Relaxed structures from a DFT study of these cases:
- the reaction Ga* + CH3SH(g) → Ga(SCH3)* + H* (on O) at a top Ga atom (originally bonded to 3 O) on bare β-Ga2O3(010)
- a top Ga atom (originally bonded to 3 O) carrying 1 SCH3 (the surface has 1 H on its O atoms) on bare β-Ga2O3(010)

They can include metastable forms and reference structures, such as a clean host or a free molecule. Learned potentials proposed many of the starting structures, and made any amorphous part.

A slab (CGa48H4O72S), relaxed in r2SCAN+rVV10 with the first 40 atoms held:
126
Lattice="11.595 0 0 -2.9132 11.8541 0 0 0 27.5" pbc="T T F"
O 1.456 0.069 6.014
O 7.253 0.069 6.014
O 1.499 3.641 6.036
O 7.296 3.641 6.036
O 4.134 3.983 6
O 9.931 3.983 6
O -1.263 7.878 6
O 4.535 7.878 6
O 1.372 8.219 6.035
O 7.17 8.219 6.035
O 1.416 11.791 6.014
O 7.213 11.791 6.014
Ga 1.415 1.8 6.404
Ga 7.213 1.8 6.404
Ga -0.049 4.481 6.366
Ga 5.748 4.481 6.366
Ga 2.92 7.38 6.366
Ga 8.718 7.38 6.366
Ga 1.456 10.06 6.404
Ga 7.253 10.06 6.404
Ga 4.34 0.983 7.488
Ga 10.137 0.983 7.488
Ga 3.006 4.064 7.471
Ga 8.803 4.064 7.471
Ga -0.135 7.796 7.471
Ga 5.663 7.796 7.471
Ga -1.469 10.877 7.488
Ga 4.329 10.877 7.488
O 0.099 5.854 7.574
O 5.896 5.854 7.574
O 2.772 6.006 7.574
O 8.57 6.006 7.574
O 0.068 2.008 7.723
O 5.866 2.008 7.723
O 2.818 2.07 7.684
O 8.616 2.07 7.684
O 0.053 9.79 7.684
O 5.85 9.79 7.684
O 2.803 9.852 7.722
O 8.6 9.852 7.722
O 4.187 4.077 9.047
O -1.314 7.782 9.049
O 4.471 7.771 9.046
O 1.483 0.008 9.09
O 4.299 0.001 9.091
O 10.091 0.03 9.124
O 1.545 3.877 9.143
O 7.367 3.879 9.107
O 9.994 4.094 9.051
O 1.325 7.984 9.14
O 7.097 7.982 9.105
O 4.375 11.829 9.124
Ga 7.133 1.881 9.245
Ga 0.013 4.944 9.204
Ga 5.811 4.904 9.175
Ga 2.859 6.919 9.2
Ga 8.653 6.961 9.166
Ga 7.331 9.978 9.245
Ga 1.312 1.904 9.272
Ga 1.557 9.959 9.27
Ga 3.01 3.984 10.529
Ga 8.792 4.035 10.508
Ga 5.665 7.823 10.51
Ga -0.129 7.88 10.528
Ga 4.319 1.007 10.603
O 2.788 2.066 10.633
O 0.079 9.795 10.626
Ga -1.453 10.849 10.596
Ga 10.097 1.01 10.685
O 5.927 1.892 10.725
O 8.569 2.085 10.656
O 2.798 5.884 10.703
O 5.834 5.909 10.687
O 0.064 5.979 10.711
O 8.633 5.954 10.682
O 5.897 9.775 10.656
O 8.537 9.961 10.727
Ga 4.368 10.847 10.684
O 0.125 1.863 10.774
O 2.743 9.997 10.771
O 10.04 4.085 12.034
O 4.414 7.798 12.019
O 4.223 3.933 12.095
O 7.289 3.903 12.089
O -1.352 7.952 12.098
O 7.174 7.965 12.083
O 10.027 0.008 12.248
O 4.234 0.058 12.23
O 1.427 3.822 12.192
Ga 8.715 6.966 12.221
O 1.435 8.039 12.191
O -1.369 11.794 12.225
O 4.438 11.842 12.249
Ga 7.091 1.888 12.318
Ga 5.75 4.937 12.271
Ga 0.004 5.014 12.31
Ga 2.871 6.851 12.3
Ga 7.352 9.962 12.317
Ga 1.106 1.842 12.452
Ga 1.778 10.018 12.455
Ga 8.742 4.04 13.314
Ga 5.708 7.767 13.326
Ga 4.319 1.444 13.422
Ga 2.86 4.081 13.404
Ga 0.014 7.783 13.412
Ga -1.451 10.406 13.409
O 8.59 2.277 13.637
O 5.864 9.543 13.643
Ga 9.989 1.05 13.809
O 5.915 2.021 13.769
O 2.755 2.254 13.79
O 2.896 5.821 13.794
O 8.484 5.839 13.764
O -0.104 6.047 13.799
O 5.992 6.024 13.763
O 0.111 9.605 13.804
O 8.54 9.846 13.775
Ga 4.495 10.795 13.807
O -0.017 1.832 13.89
H 7.451 5.925 13.933
O 2.897 10.021 13.893
S 8.625 0.11 15.461
H 7.248 10.089 15.598
C 6.593 10.602 16.297
H 5.852 9.921 16.71
H 7.159 11.055 17.108

A slab (CGa48H4O72S), relaxed in r2SCAN+rVV10 with the first 40 atoms held:
126
Lattice="11.595 0 0 -2.9132 11.8541 0 0 0 27.5" pbc="T T F"
O 1.456 0.069 6.014
O 7.253 0.069 6.014
O 1.499 3.641 6.036
O 7.296 3.641 6.036
O 4.134 3.983 6
O 9.931 3.983 6
O -1.263 7.878 6
O 4.535 7.878 6
O 1.372 8.219 6.035
O 7.17 8.219 6.035
O 1.416 11.791 6.014
O 7.213 11.791 6.014
Ga 1.415 1.8 6.404
Ga 7.213 1.8 6.404
Ga -0.049 4.481 6.366
Ga 5.748 4.481 6.366
Ga 2.92 7.38 6.366
Ga 8.718 7.38 6.366
Ga 1.456 10.06 6.404
Ga 7.253 10.06 6.404
Ga 4.34 0.983 7.488
Ga 10.137 0.983 7.488
Ga 3.006 4.064 7.471
Ga 8.803 4.064 7.471
Ga -0.135 7.796 7.471
Ga 5.663 7.796 7.471
Ga -1.469 10.877 7.488
Ga 4.329 10.877 7.488
O 0.099 5.854 7.574
O 5.896 5.854 7.574
O 2.772 6.006 7.574
O 8.57 6.006 7.574
O 0.068 2.008 7.723
O 5.866 2.008 7.723
O 2.818 2.07 7.684
O 8.616 2.07 7.684
O 0.053 9.79 7.684
O 5.85 9.79 7.684
O 2.803 9.852 7.722
O 8.6 9.852 7.722
O 4.184 4.078 9.049
O 9.995 4.092 9.048
O -1.317 7.783 9.046
O 4.471 7.769 9.049
O 1.484 0.006 9.089
O 4.301 -0.001 9.092
O 10.093 0.03 9.124
O 1.545 3.877 9.141
O 7.369 3.879 9.105
O 1.325 7.983 9.142
O 7.099 7.982 9.107
O 4.377 11.829 9.123
Ga 7.137 1.882 9.245
Ga 0.012 4.944 9.201
Ga 5.812 4.898 9.166
Ga 2.857 6.918 9.202
Ga 8.654 6.955 9.175
Ga 7.334 9.979 9.245
Ga 1.314 1.901 9.269
Ga 1.559 9.957 9.273
Ga 2.999 3.981 10.528
Ga 8.801 4.038 10.514
Ga 5.672 7.826 10.504
Ga -0.142 7.878 10.528
Ga 4.325 1.007 10.603
O 2.79 2.062 10.632
O 0.081 9.79 10.627
Ga -1.447 10.85 10.596
Ga 10.101 1.014 10.684
O 5.93 1.895 10.726
O 8.572 2.085 10.651
O 2.805 5.883 10.708
O 5.836 5.909 10.68
O 0.071 5.979 10.707
O 8.635 5.954 10.689
O 5.899 9.774 10.661
O 8.54 9.966 10.727
Ga 4.372 10.852 10.685
O 0.132 1.863 10.772
O 2.749 9.998 10.774
O 10.051 4.064 12.027
O 4.425 7.776 12.027
O 4.222 3.917 12.089
O 7.297 3.9 12.075
O -1.352 7.936 12.103
O 7.182 7.962 12.097
O 10.034 0.018 12.25
O 4.244 0.057 12.233
O 1.442 3.826 12.187
Ga 5.754 4.891 12.218
O 1.451 8.043 12.197
O -1.359 11.794 12.224
O 4.446 11.853 12.248
Ga 7.114 1.9 12.318
Ga 0.001 5.006 12.303
Ga 2.867 6.843 12.308
Ga 8.719 6.921 12.274
Ga 7.376 9.973 12.318
Ga 1.116 1.84 12.446
Ga 1.789 10.016 12.462
Ga 8.751 4.089 13.333
Ga 5.719 7.814 13.307
Ga 4.333 1.446 13.42
Ga 2.864 4.076 13.41
Ga 0.019 7.778 13.406
Ga -1.435 10.409 13.412
O 8.602 2.308 13.626
O 5.877 9.572 13.655
Ga 9.994 1.081 13.801
O 5.927 2.034 13.764
O 2.766 2.252 13.793
O 2.978 5.813 13.799
O 8.472 5.835 13.766
O -0.022 6.039 13.794
O 5.981 6.019 13.761
O 0.124 9.602 13.802
O 8.553 9.859 13.78
Ga 4.502 10.825 13.815
O 0 1.837 13.888
H 7.015 5.933 13.931
O 2.916 10.026 13.895
S 8.631 0.142 15.461
H 7.27 10.134 15.607
C 6.601 10.637 16.3
H 5.863 9.946 16.701
H 7.152 11.093 17.12

A slab (CGa48H4O72S), relaxed in r2SCAN+rVV10 with the first 40 atoms held:
126
Lattice="11.595 0 0 -2.9132 11.8541 0 0 0 27.5" pbc="T T F"
O 1.456 0.069 6.014
O 7.253 0.069 6.014
O 1.499 3.641 6.036
O 7.296 3.641 6.036
O 4.134 3.983 6
O 9.931 3.983 6
O -1.263 7.878 6
O 4.535 7.878 6
O 1.372 8.219 6.035
O 7.17 8.219 6.035
O 1.416 11.791 6.014
O 7.213 11.791 6.014
Ga 1.415 1.8 6.404
Ga 7.213 1.8 6.404
Ga -0.049 4.481 6.366
Ga 5.748 4.481 6.366
Ga 2.92 7.38 6.366
Ga 8.718 7.38 6.366
Ga 1.456 10.06 6.404
Ga 7.253 10.06 6.404
Ga 4.34 0.983 7.488
Ga 10.137 0.983 7.488
Ga 3.006 4.064 7.471
Ga 8.803 4.064 7.471
Ga -0.135 7.796 7.471
Ga 5.663 7.796 7.471
Ga -1.469 10.877 7.488
Ga 4.329 10.877 7.488
O 0.099 5.854 7.574
O 5.896 5.854 7.574
O 2.772 6.006 7.574
O 8.57 6.006 7.574
O 0.068 2.008 7.723
O 5.866 2.008 7.723
O 2.818 2.07 7.684
O 8.616 2.07 7.684
O 0.053 9.79 7.684
O 5.85 9.79 7.684
O 2.803 9.852 7.722
O 8.6 9.852 7.722
O 4.184 4.077 9.049
O 9.995 4.092 9.048
O -1.317 7.783 9.046
O 4.47 7.769 9.049
O 1.485 0.006 9.089
O 4.301 -0.001 9.092
O 10.093 0.03 9.124
O 1.545 3.877 9.141
O 7.369 3.879 9.105
O 1.324 7.983 9.142
O 7.098 7.982 9.107
O 4.377 11.829 9.123
Ga 7.136 1.882 9.245
Ga 0.012 4.944 9.201
Ga 5.812 4.898 9.166
Ga 2.856 6.918 9.202
Ga 8.654 6.955 9.175
Ga 7.334 9.979 9.245
Ga 1.314 1.901 9.269
Ga 1.56 9.957 9.274
Ga 2.998 3.981 10.528
Ga 8.801 4.038 10.514
Ga 5.672 7.826 10.503
Ga -0.142 7.878 10.528
Ga 4.325 1.007 10.604
O 2.79 2.061 10.633
O 0.081 9.79 10.627
Ga -1.447 10.849 10.596
Ga 10.101 1.014 10.683
O 5.93 1.895 10.726
O 8.572 2.085 10.65
O 2.805 5.884 10.708
O 5.837 5.909 10.68
O 0.072 5.979 10.707
O 8.635 5.954 10.689
O 5.9 9.774 10.661
O 8.541 9.965 10.727
Ga 4.372 10.852 10.686
O 0.131 1.864 10.771
O 2.75 9.998 10.775
O 10.051 4.064 12.027
O 4.425 7.776 12.027
O 4.223 3.917 12.089
O 7.297 3.9 12.075
O -1.351 7.936 12.103
O 7.183 7.962 12.098
O 10.035 0.017 12.249
O 4.245 0.057 12.233
O 1.443 3.826 12.187
Ga 5.754 4.892 12.217
O 1.452 8.043 12.197
O -1.358 11.794 12.222
O 4.446 11.853 12.249
Ga 7.114 1.9 12.318
Ga 0.002 5.006 12.303
Ga 2.868 6.843 12.309
Ga 8.72 6.921 12.274
Ga 7.377 9.973 12.318
Ga 1.117 1.841 12.444
Ga 1.79 10.016 12.463
Ga 8.752 4.089 13.333
Ga 5.719 7.815 13.307
Ga 4.334 1.445 13.421
Ga 2.865 4.076 13.41
Ga 0.019 7.778 13.406
Ga -1.435 10.411 13.413
O 8.603 2.308 13.626
O 5.877 9.573 13.656
Ga 9.996 1.08 13.8
O 5.928 2.034 13.765
O 2.768 2.252 13.793
O 2.979 5.813 13.799
O 8.473 5.835 13.766
O -0.022 6.039 13.794
O 5.981 6.019 13.762
O 0.124 9.603 13.802
O 8.553 9.86 13.78
Ga 4.503 10.826 13.816
O 0.002 1.836 13.887
H 7.013 5.933 13.933
O 2.917 10.027 13.896
S 8.633 0.143 15.461
H 7.266 10.129 15.609
C 6.605 10.641 16.303
H 5.868 9.957 16.718
H 7.166 11.101 17.114
